Relaxed structures: Cs2CoS2F

In Cs2CoS2F, one Cs atom in 8 was replaced by K, Ba or Tl. All runs used one cell of 24 atoms, in which the atoms and the lattice relaxed.

Cs2CoS2F (P-3m1), relaxed in PBEsol:
{"group": "P-3m1", "cell": {"a": 3.642, "c": 11.022}, "sites": [["Co", "1a", 0, 0, 0], ["Cs", "2d", "1/3", "2/3", 0.3231], ["F", "1b", 0, 0, 0.5], ["S", "2d", "1/3", "2/3", 0.909]]}

Cs2CoS2F (P-3m1), relaxed in r2SCAN+rVV10:
{"group": "P-3m1", "cell": {"a": 3.649, "c": 11.275}, "sites": [["Co", "1a", 0, 0, 0], ["Cs", "2d", "1/3", "2/3", 0.6738], ["F", "1b", 0, 0, 0.5], ["S", "2d", "1/3", "2/3", 0.095]]}

Cs2CoS2F (P-3m1), relaxed in HISS:
{"group": "P-3m1", "cell": {"a": 3.64, "c": 11.385}, "sites": [["Co", "1a", 0, 0, 0], ["Cs", "2d", "1/3", "2/3", 0.6737], ["F", "1b", 0, 0, 0.5], ["S", "2d", "1/3", "2/3", 0.0958]]}

K substituting for Cs in Cs2CoS2F (P-3m1), 1 in 8, relaxed in r2SCAN:
{"group": "P3m1", "cell": {"a": 7.312, "c": 11.221}, "sites": [["Co", "1b", "1/3", "2/3", 0.004], ["Co", "3d", 0.3326, 0.1663, 0.001], ["Cs", "1c", "2/3", "1/3", 0.6663], ["Cs", "3d", 0.001, 0.5005, 0.3251], ["Cs", "3d", 0.1661, 0.3323, 0.6736], ["F", "1b", "1/3", "2/3", 0.5028], ["F", "3d", 0.3141, 0.1571, 0.4918], ["K", "1a", 0, 0, 0.3368], ["S", "1a", 0, 0, 0.9054], ["S", "1c", "2/3", "1/3", 0.0956], ["S", "3d", 0.0005, 0.5002, 0.9062], ["S", "3d", 0.1631, 0.3262, 0.0987]]}

K substituting for Cs in Cs2CoS2F (P-3m1), 1 in 8, relaxed in PBEsol:
{"group": "P3m1", "cell": {"a": 7.255, "c": 10.918}, "sites": [["Co", "1b", "1/3", "2/3", 0.0047], ["Co", "3d", 0.3328, 0.1664, 0], ["Cs", "1c", "2/3", "1/3", 0.6729], ["Cs", "3d", 0.0008, 0.5004, 0.3216], ["Cs", "3d", 0.1663, 0.3325, 0.6759], ["F", "1b", "1/3", "2/3", 0.5019], ["F", "3d", 0.3174, 0.1587, 0.4925], ["K", "1a", 0, 0, 0.3375], ["S", "1a", 0, 0, 0.9078], ["S", "1c", "2/3", "1/3", 0.0913], ["S", "3d", 0.0019, 0.5009, 0.9095], ["S", "3d", 0.1629, 0.3257, 0.0952]]}

K substituting for Cs in Cs2CoS2F (P-3m1), 1 in 8, relaxed in r2SCAN+rVV10:
{"group": "P3m1", "cell": {"a": 7.265, "c": 11.151}, "sites": [["Co", "1b", "1/3", "2/3", 0.0042], ["Co", "3d", 0.3327, 0.1664, 0.001], ["Cs", "1c", "2/3", "1/3", 0.6656], ["Cs", "3d", 0.0009, 0.5004, 0.3256], ["Cs", "3d", 0.1662, 0.3323, 0.6736], ["F", "1b", "1/3", "2/3", 0.5027], ["F", "3d", 0.3129, 0.1565, 0.4918], ["K", "1a", 0, 0, 0.3353], ["S", "1a", 0, 0, 0.9048], ["S", "1c", "2/3", "1/3", 0.0962], ["S", "3d", 0.0004, 0.5002, 0.9056], ["S", "3d", 0.163, 0.326, 0.0995]]}

K substituting for Cs in Cs2CoS2F (P-3m1), 1 in 8, relaxed in HISS:
{"group": "P3m1", "cell": {"a": 7.249, "c": 11.266}, "sites": [["Co", "1b", "1/3", "2/3", 0.0033], ["Co", "3d", 0.3325, 0.1663, 0.0011], ["Cs", "1c", "2/3", "1/3", 0.6669], ["Cs", "3d", 0.001, 0.5005, 0.3252], ["Cs", "3d", 0.1661, 0.3322, 0.6733], ["F", "1b", "1/3", "2/3", 0.5028], ["F", "3d", 0.316, 0.158, 0.4922], ["K", "1a", 0, 0, 0.3379], ["S", "1a", 0, 0, 0.9043], ["S", "1c", "2/3", "1/3", 0.0969], ["S", "3d", 0.0005, 0.5003, 0.9046], ["S", "3d", 0.1636, 0.3272, 0.0996]]}

Ba substituting for Cs in Cs2CoS2F (P-3m1), 1 in 8, spin-polarized, relaxed in r2SCAN:
{"group": "P3m1", "cell": {"a": 7.547, "c": 10.952}, "sites": [["Ba", "1a", 0, 0, 0.3142], ["Co", "1b", "1/3", "2/3", 0], ["Co", "3d", 0.3346, 0.1673, 0.0048], ["Cs", "1c", "2/3", "1/3", 0.6585], ["Cs", "3d", 0.0026, 0.5013, 0.327], ["Cs", "3d", 0.166, 0.332, 0.6809], ["F", "1b", "1/3", "2/3", 0.5058], ["F", "3d", 0.2921, 0.146, 0.482], ["S", "1a", 0, 0, 0.908], ["S", "1c", "2/3", "1/3", 0.1004], ["S", "3d", 0.1579, 0.3158, 0.1059], ["S", "3d", 0.5097, 0.0193, 0.9036]]}

Ba substituting for Cs in Cs2CoS2F (P-3m1), 1 in 8, spin-polarized, relaxed in PBEsol (doubtful):
{"group": "P3m1", "cell": {"a": 7.411, "c": 10.628}, "sites": [["Ba", "1a", 0, 0, 0.303], ["Co", "1b", "1/3", "2/3", 0.0048], ["Co", "3d", 0.3334, 0.1667, 0.0056], ["Cs", "1c", "2/3", "1/3", 0.6714], ["Cs", "3d", 0.0028, 0.5014, 0.3248], ["Cs", "3d", 0.1656, 0.3312, 0.6826], ["F", "1b", "1/3", "2/3", 0.5072], ["F", "3d", 0.2892, 0.1446, 0.4797], ["S", "1a", 0, 0, 0.9127], ["S", "1c", "2/3", "1/3", 0.0967], ["S", "3d", 0.1651, 0.3302, 0.0971], ["S", "3d", 0.5026, 0.0053, 0.9117]]}

Ba substituting for Cs in Cs2CoS2F (P-3m1), 1 in 8, spin-polarized, relaxed in HISS:
{"group": "P3m1", "cell": {"a": 7.502, "c": 10.991}, "sites": [["Ba", "1a", 0, 0, 0.3177], ["Co", "1b", "1/3", "2/3", 0.0016], ["Co", "3d", 0.335, 0.1675, 0.0041], ["Cs", "1c", "2/3", "1/3", 0.6586], ["Cs", "3d", 0.0036, 0.5018, 0.3261], ["Cs", "3d", 0.1665, 0.3331, 0.6814], ["F", "1b", "1/3", "2/3", 0.5053], ["F", "3d", 0.2944, 0.1472, 0.4818], ["S", "1a", 0, 0, 0.9059], ["S", "1c", "2/3", "1/3", 0.1018], ["S", "3d", 0.1568, 0.3136, 0.1077], ["S", "3d", 0.5103, 0.0206, 0.9018]]}

Tl substituting for Cs in Cs2CoS2F (P-3m1), 1 in 8, relaxed in r2SCAN:
{"group": "P3m1", "cell": {"a": 7.279, "c": 11.594}, "sites": [["Co", "1b", "1/3", "2/3", 0.0031], ["Co", "3d", 0.3341, 0.1671, 0.9995], ["Cs", "1c", "2/3", "1/3", 0.6861], ["Cs", "3d", 0.1656, 0.3312, 0.6669], ["Cs", "3d", 0.501, 0.002, 0.3385], ["F", "1b", "1/3", "2/3", 0.5037], ["F", "3d", 0.3525, 0.1762, 0.5109], ["S", "1a", 0, 0, 0.9038], ["S", "1c", "2/3", "1/3", 0.0948], ["S", "3d", 0.0034, 0.5017, 0.9081], ["S", "3d", 0.1656, 0.3312, 0.0937], ["Tl", "1a", 0, 0, 0.2559]]}

Tl substituting for Cs in Cs2CoS2F (P-3m1), 1 in 8, relaxed in PBEsol:
{"group": "P3m1", "cell": {"a": 7.225, "c": 11.229}, "sites": [["Co", "1b", "1/3", "2/3", 0.0049], ["Co", "3d", 0.3339, 0.1669, 0.9999], ["Cs", "1c", "2/3", "1/3", 0.6879], ["Cs", "3d", 0.1655, 0.3311, 0.6693], ["Cs", "3d", 0.501, 0.002, 0.3342], ["F", "1b", "1/3", "2/3", 0.503], ["F", "3d", 0.3511, 0.1755, 0.5099], ["S", "1a", 0, 0, 0.9068], ["S", "1c", "2/3", "1/3", 0.092], ["S", "3d", 0.0031, 0.5016, 0.9113], ["S", "3d", 0.1658, 0.3315, 0.0907], ["Tl", "1a", 0, 0, 0.2599]]}

Tl substituting for Cs in Cs2CoS2F (P-3m1), 1 in 8, relaxed in r2SCAN+rVV10:
{"group": "P3m1", "cell": {"a": 7.233, "c": 11.479}, "sites": [["Co", "1b", "1/3", "2/3", 0.004], ["Co", "3d", 0.334, 0.167, 0.9998], ["Cs", "1c", "2/3", "1/3", 0.6848], ["Cs", "3d", 0.1656, 0.3313, 0.6669], ["Cs", "3d", 0.5008, 0.0016, 0.3371], ["F", "1b", "1/3", "2/3", 0.5034], ["F", "3d", 0.3508, 0.1754, 0.5092], ["S", "1a", 0, 0, 0.9032], ["S", "1c", "2/3", "1/3", 0.0957], ["S", "3d", 0.0038, 0.5019, 0.9076], ["S", "3d", 0.1652, 0.3303, 0.0952], ["Tl", "1a", 0, 0, 0.2618]]}

Tl substituting for Cs in Cs2CoS2F (P-3m1), 1 in 8, relaxed in HISS:
{"group": "P3m1", "cell": {"a": 7.213, "c": 11.66}, "sites": [["Co", "1b", "1/3", "2/3", 0.0012], ["Co", "3d", 0.334, 0.167, 0.9991], ["Cs", "1c", "2/3", "1/3", 0.6857], ["Cs", "3d", 0.1656, 0.3313, 0.6674], ["Cs", "3d", 0.5011, 0.0022, 0.34], ["F", "1b", "1/3", "2/3", 0.5041], ["F", "3d", 0.353, 0.1765, 0.5119], ["S", "1a", 0, 0, 0.9029], ["S", "1c", "2/3", "1/3", 0.0953], ["S", "3d", 0.0035, 0.5018, 0.9064], ["S", "3d", 0.1656, 0.3312, 0.0944], ["Tl", "1a", 0, 0, 0.2532]]}
